Relaxed structures: amorphous Al40.5Mg36Si23.5 oxide

A learned potential made each cell by melting and quenching, and set its density. DFT then relaxed only the atoms.

A cell of the glass (Al14Mg12O49Si8), relaxed in r2SCAN:
83
Lattice="10.0373 0 0 0 10.0373 0 0 0 10.0373" pbc="T T T"
O 2.037 4.924 0.095
O 0.136 7.965 0.099
O 2.553 0.034 0.182
O 3.734 2.301 0.535
O 9.635 3.375 0.826
Mg 6.381 7.899 0.917
O 2.936 7.437 1.235
O 5.739 9.853 1.248
O 7.858 1.499 1.394
Al 1.03 4.38 1.509
Mg 3.972 0.367 1.747
Si 9.269 2.096 1.93
O 7.931 8.827 1.925
Mg 9.274 7.403 1.99
Si 7.113 0.164 2.076
O 0.363 1.008 2.079
Al 3.61 3.049 2.159
O 0.376 5.667 2.429
O 4.334 4.582 2.46
O 1.917 3.314 2.57
Al 3.691 7.741 2.721
O 5.456 7.511 2.799
O 7.757 6.167 2.915
O 4.379 1.823 3.098
O 3.109 9.31 3.164
Mg 1.068 9.673 3.183
O 9.153 2.885 3.376
O 6.907 0.626 3.632
O 0.416 7.945 3.664
Mg 8.928 4.865 3.792
O 3.063 6.435 3.801
Si 6.581 6.821 3.796
Si 4.153 5.175 3.926
Al 1.218 6.43 3.868
Mg 1.006 2.472 4.262
Al 5.569 1.554 4.387
O 5.621 5.609 4.506
O 1.215 0.603 4.92
O 0.682 5.256 4.998
Mg 8.307 1.79 5.065
O 3.552 4.178 5.059
O 7.169 7.609 5.059
Mg 2.974 9.834 5.063
O 6.581 2.726 5.187
O 4.633 0.637 5.57
O 8.332 5.067 5.754
O 9.992 2.787 5.968
Mg 6.403 4.393 6.135
O 2.298 8.254 6.064
Mg 0.331 8.893 6.298
Al 9.935 4.483 6.38
Al 7.851 6.709 6.402
O 8.685 0.371 6.514
Si 3.556 4.641 6.647
O 3.82 6.228 6.708
Al 4.919 0.294 7.243
O 2.072 4.382 7.213
Si 3.301 7.683 7.188
O 9.181 7.445 7.277
Mg 0.384 1.418 7.352
O 4.77 3.889 7.364
O 6.631 5.986 7.392
O 4.529 8.675 7.483
O 6.383 1.099 7.819
Si 7.924 0.56 7.956
O 0.97 9.712 8.013
O 3.897 1.319 8.255
O 9.758 4.373 8.271
O 8.772 1.814 8.6
Mg 5.449 2.672 8.734
Al 1.399 4.042 8.743
O 2.54 7.423 8.661
O 7.875 9.305 8.879
O 1.57 2.315 8.952
Al 8.81 7.839 9.004
Al 6.476 5.678 9.082
Al 8.619 3.4 9.29
O 6.953 3.931 9.295
Al 1.502 8.807 9.404
Si 2.843 1.442 9.46
O 4.961 6.151 9.816
O 7.65 6.774 9.86
Al 3.257 6.374 9.99

A cell of the glass (Al14Mg12O49Si8), relaxed in r2SCAN:
83
Lattice="10.0373 0 0 0 10.0373 0 0 0 10.0373" pbc="T T T"
O 0.453 2.398 0.062
O 3.524 8.736 0.068
O 8.002 3.292 0.176
O 6.22 8.333 0.173
O 0.533 8.866 0.255
Al 0.097 0.575 0.369
O 9.801 4.94 0.417
Mg 7.271 1.501 0.478
O 7.213 6.056 0.616
Al 5.06 9.638 0.713
Mg 1.914 3.674 0.752
O 3.702 2.661 0.908
Al 2.064 8.929 1.124
O 3.985 5.334 1.157
Mg 10.018 6.985 1.161
Al 7.999 4.654 1.421
Si 6.856 7.432 1.392
O 1.696 0.6 1.566
O 8.317 8.071 1.769
O 9.191 0.831 1.941
O 6.58 0.291 2.077
Al 3.154 1.549 2.19
O 1.782 7.497 2.172
O 4.141 10.033 2.223
Mg 4.812 3.901 2.273
O 6.749 3.891 2.41
Mg 3.784 6.714 2.462
O 5.798 7.371 2.594
Al 8.128 9.619 2.585
O 1.859 2.777 2.734
O 9.003 5.53 2.75
Al 0.438 1.711 2.896
Al 5.426 0.763 3.487
O 4.316 2.16 3.468
O 9.435 3.061 3.504
O 4.024 4.917 3.795
Si 9.652 4.64 3.954
Mg 7.452 3.296 4.064
Mg 1.492 7.13 4.141
O 0.674 0.499 4.158
O 7.961 9.036 4.244
O 1.089 5.155 4.325
Mg 2.665 3.599 4.378
O 3.389 7.273 4.415
Mg 6.297 7.775 4.432
O 6.887 1.548 4.483
O 5.368 9.525 4.873
Si 4.109 5.971 5.043
O 8.572 4.596 5.235
Al 7.716 0.322 5.339
O 5.65 6.268 5.46
Si 0.658 9.977 5.629
O 0.66 8.303 5.669
O 2.24 2.893 6.172
O 9.247 0.437 6.322
O 3.463 5.273 6.344
O 1.9 0.332 6.549
O 4.415 1.293 6.469
Si 5.202 9.914 6.462
Si 2.845 1.615 6.935
O 0.222 5.994 6.935
O 6.866 9.998 6.906
Al 8.752 5.016 6.97
Mg 5.375 5.122 7.192
Si 0.507 7.557 7.219
Mg 1.8 4.587 7.265
O 4.559 8.826 7.391
O 7.269 5.595 7.615
O 9.185 8.221 7.823
Al 8.469 9.803 7.863
O 9.501 3.735 7.951
O 1.909 7.696 7.959
O 2.932 1.696 8.519
Al 3.55 7.938 8.482
O 4.596 6.487 8.631
O 4.928 3.823 8.713
Mg 6.561 6.796 8.91
O 2.276 4.661 9.133
O 8.634 0.586 9.343
Al 4.353 2.281 9.347
Al 3.911 5.083 9.496
Si 9.477 3.581 9.557
O 5.502 1.005 9.741

A cell of the glass (Al14Mg12O49Si8), relaxed in r2SCAN:
83
Lattice="10.0373 0 0 0 10.0373 0 0 0 10.0373" pbc="T T T"
O 5.027 5.665 0.152
Al 3.991 1.336 0.299
O 6.486 8.362 0.509
O 7.993 0.707 0.627
Mg 0.01 0.851 0.809
Mg 1.364 5.975 0.914
O 7.83 5.626 1.055
Al 2.446 8.766 1.129
O 3.913 9.742 1.199
O 4.559 1.968 1.812
Mg 5.832 5.401 1.898
O 2.54 7.201 2
O 1.192 9.71 1.965
O 9.733 2.287 2.163
O 0.135 4.973 2.313
Al 6.546 8.275 2.278
Mg 7.787 1.429 2.447
Si 0.554 3.47 2.818
Al 8.628 5.829 2.845
O 5.323 7.135 2.79
Al 4.473 0.337 2.851
O 2.15 3.383 2.855
O 8.131 7.624 2.934
O 6.198 9.873 3.021
Al 3.784 2.862 3.103
O 7.247 4.877 3.302
O 4.897 4.165 3.437
Al 3.683 7.325 3.381
Al 1.563 9.546 3.69
O 3.34 9.095 3.751
O 8.76 0.299 3.895
O 6.934 2.436 4.069
O 4.034 1.503 4.174
Si 6.335 3.94 4.231
Al 8.884 8.549 4.25
O 0.572 8.258 4.379
O 0.034 3.271 4.486
O 9.361 5.84 4.638
O 1.381 0.83 4.818
Mg 6.947 0.687 4.94
Al 9.793 1.411 4.914
O 3.405 6.533 4.935
Si 9.843 4.602 5.527
O 6.202 4.539 5.729
Mg 1.376 7.006 5.709
O 7.845 8.532 5.731
Mg 3.666 0.556 5.837
O 5.595 9.809 6.094
O 8.812 1.178 6.343
O 1.19 5.008 6.314
Al 4.164 6.55 6.549
O 8.817 4.033 6.64
Mg 2.903 3.654 6.677
Si 6.539 8.671 6.732
O 4.246 2.14 6.93
O 5.707 7.322 7.129
Al 7.164 4.41 7.158
O 2.97 7.668 7.168
O 0.523 8.205 7.233
Mg 9.167 9.52 7.351
O 3.987 5.074 7.506
O 2.321 0.113 7.569
O 1.451 2.72 7.648
O 6.737 2.803 7.865
Mg 8.83 2.336 7.972
Si 1.911 8.55 7.974
O 7.319 9.182 8.116
Si 5.258 2.209 8.181
Si 1.562 1.319 8.439
Mg 0.808 4.534 8.523
O 7.45 5.549 8.493
O 0.029 0.811 8.757
O 5.391 0.819 9.137
O 4.438 3.013 9.349
Al 3.905 4.739 9.292
Mg 6.188 6.875 9.265
O 9.12 3.708 9.355
O 9.935 6.089 9.551
O 1.939 8.376 9.558
O 2.267 4.792 9.749
Si 8.588 5.217 9.705
Al 6.84 9.86 9.725
O 2.281 1.4 9.875

A cell of the glass (Al12Mg12O46Si8), relaxed in r2SCAN:
78
Lattice="9.8479 0 0 0 9.8479 0 0 0 9.8479" pbc="T T T"
O 4.397 7.434 0.036
O 0.01 2.111 0.22
Mg 4.648 1.461 0.392
O 8.954 9.22 0.395
Mg 1.645 3.136 0.706
Si 9.323 5.021 0.903
Mg 8.447 1.091 1.013
O 6.621 7.503 0.963
O 1.685 8.845 1.02
Si 6.359 4.21 1.107
O 9.456 6.632 1.165
O 6.221 2.538 1.323
Al 8.267 7.881 1.258
O 2.993 1.996 1.437
O 7.916 4.458 1.518
O 4.404 9.675 1.459
O 0.779 4.498 1.687
Al 4.972 7.984 1.654
Al 2.72 0.197 1.8
Mg 1.639 6.746 1.802
O 5.287 4.768 2.186
O 7.249 0.596 2.535
O 3.62 7.009 2.557
Al 6.564 2.152 3.075
O 8.359 8.191 3.085
Al 4.13 5.492 3.306
Mg 3.354 2.47 3.429
O 5.701 8.41 3.39
O 2.477 0.643 3.526
Si 7.11 9.164 3.556
O 2.783 4.342 3.792
O 0.865 6.51 3.791
O 7.912 2.817 3.978
O 7.923 5.629 4.024
O 5.221 2.443 4.16
Al 9.051 6.934 4.175
Al 1.352 5.038 4.633
Si 8.187 4.242 4.764
Mg 4.262 8.035 4.762
O 4.495 6.049 4.943
Si 1.834 0.385 5.023
O 7.353 9.738 5.013
O 0.289 0.631 5.104
O 9.76 4.189 5.201
O 2.379 8.748 5.467
Mg 8.561 1.457 5.803
Al 5.726 2.901 5.842
O 9.145 7.419 5.868
O 2.7 1.399 6.021
O 7.097 4.074 6.016
O 1.984 5.568 6.321
Al 3.804 5.344 6.359
O 4.935 8.896 6.374
Mg 1.244 7.605 6.547
Al 6.413 9.707 6.536
O 4.222 3.612 6.592
O 6.455 1.59 6.67
Mg 3.417 9.586 7.323
Al 3.152 2.401 7.396
Si 8.432 7.593 7.365
O 9.008 2.441 7.51
O 7.62 8.968 7.548
O 4.233 6.146 7.822
O 7.503 6.35 7.772
Mg 7.759 4.326 7.976
Mg 1.106 5.041 8.157
O 0.002 7.616 8.212
O 2.444 8.117 8.194
O 0.937 0.47 8.277
O 1.703 3.047 8.307
O 3.98 1.315 8.443
Si 0.342 1.962 8.47
Si 3.261 6.905 8.913
Mg 5.991 6.553 9.026
O 9.334 4.715 9.153
Al 0.685 8.897 9.345
O 6.202 4.561 9.401
O 2.198 5.892 9.583

A cell of the glass (Al14Mg12O47Si7), relaxed in r2SCAN:
80
Lattice="9.8891 0 0 0 9.8891 0 0 0 9.8891" pbc="T T T"
O 5.736 1.786 0.002
O 2.585 4.052 0.116
Mg 0.27 7.498 0.119
O 7.736 4.033 0.33
O 4.723 6.963 0.498
O 8.493 1.279 0.774
Al 7.14 2.446 0.833
Mg 6.362 5.797 0.796
O 4.961 4.473 0.896
O 1.426 0.565 1.044
O 1.956 7.585 1.007
Al 0.227 1.907 1.102
Mg 1.056 4.972 1.202
O 8.597 7.988 1.197
O 4.2 9.451 1.175
Si 3.577 3.905 1.446
Al 2.405 9.149 1.71
Mg 5.024 1.188 2.086
Mg 3.413 6.782 2.204
O 3.643 2.561 2.32
O 0.341 3.314 2.289
O 6.637 2.348 2.499
O 2.773 4.944 2.452
Si 8.505 7.109 2.534
O 7.133 6.209 2.582
O 9.741 6.021 2.651
O 2.762 8.572 3.298
Al 9.743 4.481 3.584
O 4.858 6.973 3.616
O 8.378 8.112 3.833
O 5.015 0.31 3.933
Al 6.89 3.076 4.039
Mg 3.455 3.499 4.105
Al 6.136 5.863 4.06
Al 4.319 8.553 4.06
O 5.478 4.159 4.335
O 8.161 4.272 4.256
O 2.878 1.606 5.226
O 0.548 4.996 5.205
O 7.304 1.955 5.303
Si 8.587 8.62 5.33
O 3.17 4.938 5.394
Al 4.331 0.666 5.531
O 0 9.596 5.54
O 6.625 6.124 5.759
O 4.2 8.789 5.821
Al 1.428 0.879 5.965
Mg 8.482 5.34 5.988
O 7.261 9.289 6.053
Si 1.837 5.338 6.18
Mg 4.938 4.986 6.327
O 9.029 7.384 6.317
Si 7.032 0.984 6.518
O 1.824 6.977 6.64
O 5.418 1.172 6.91
O 0.721 2.149 6.873
Al 0.569 8.301 7.005
O 1.985 9.434 6.989
Al 3.353 7.962 7.132
O 4.468 6.599 7.494
Mg 6.379 7.291 7.5
O 1.841 4.597 7.598
O 8.627 4.158 7.666
O 7.967 1.283 7.807
Al 9.254 2.49 7.874
O 4.895 3.834 7.883
Al 4.837 2.193 8.435
O 3.102 1.797 8.507
Al 1.965 3.136 8.513
O 0.031 8.816 8.619
O 3.559 8.745 8.73
Mg 2.018 0.171 8.926
O 7.271 6.131 8.854
Mg 4.161 5.307 9.008
Si 8.4 4.995 9.081
O 6.218 8.758 9.119
O 0.436 2.603 9.328
O 9.787 5.618 9.634
Mg 8.089 9.469 9.646
Si 4.76 8.501 9.815

A cell of the glass (Al14Mg12O49Si8), relaxed in r2SCAN:
83
Lattice="10.0373 0 0 0 10.0373 0 0 0 10.0373" pbc="T T T"
O 3.395 5.071 0.109
O 3.25 7.977 0.245
O 8.345 3.374 0.403
O 0.176 5.099 0.671
O 9.02 0.277 0.968
O 2.237 2.671 0.973
O 4.452 0.594 1.14
O 0.571 7.919 1.111
O 6.312 8.138 1.32
Al 5.508 1.891 1.395
Si 3.243 4.053 1.352
Si 8.826 4.617 1.379
O 7.916 5.94 1.446
Al 3.648 9.196 1.572
O 1.989 0.026 1.788
O 4.7 3.44 1.791
Mg 8.591 1.922 1.895
Al 0.196 9.498 1.926
Mg 1.158 6.208 2.031
Si 1.87 1.617 2.25
Al 6.785 6.892 2.474
O 2.493 4.847 2.556
O 6.726 1.973 2.722
O 0.341 1.525 2.806
O 8.99 3.788 2.754
O 3.888 8.488 3.113
O 2.832 2.092 3.407
O 5.709 5.84 3.356
Mg 5.822 3.916 3.579
O 9.834 9.045 3.567
O 0.05 6.018 3.706
O 7.619 7.297 4.008
Al 9.154 4.575 4.341
Al 9.339 7.537 4.305
O 5.942 9.713 4.326
Al 6.47 1.298 4.377
Mg 2.126 4.678 4.461
Si 4.495 9.015 4.514
Mg 9.894 0.655 4.632
O 5.166 2.421 4.882
O 7.504 4.603 4.864
Al 3.484 1.732 4.959
Al 6.511 6.116 5.04
O 8.062 1.472 5.236
O 3.518 0.034 5.253
O 0.424 3.944 5.409
O 2.464 6.263 5.484
O 4.729 7.692 5.462
O 2.831 3.187 5.849
O 0.994 1.367 5.942
O 4.931 5.19 5.874
O 9.709 7.67 5.977
Si 3.933 6.441 6.146
Si 1.266 2.864 6.364
O 6.954 6.736 6.673
Mg 1.273 7.08 6.808
Si 7.899 1.384 6.894
Mg 4.833 3.28 6.884
Mg 8.218 8.132 7.085
O 6.307 1.432 7.166
O 8.568 0.001 7.341
O 3.53 6.706 7.704
O 8.48 2.559 7.896
O 1.212 3.134 7.962
Al 6.812 5.727 8.07
O 3.946 1.825 8.167
O 6.048 4.161 8.202
Al 5.357 0.94 8.618
O 0.835 7.218 8.641
O 8.406 5.339 8.656
Mg 9.806 4.023 8.852
Mg 2.222 1.654 8.96
Al 7.222 3.178 9.029
O 5.68 9.313 8.962
O 8.025 8.142 9.189
Mg 9.273 9.938 9.155
O 1.232 9.995 9.164
O 5.784 6.709 9.27
Al 3.973 6.541 9.388
Al 1.584 8.373 9.682
O 6.293 1.915 9.841
Mg 9.313 6.744 9.784
Si 6.477 8.18 9.753
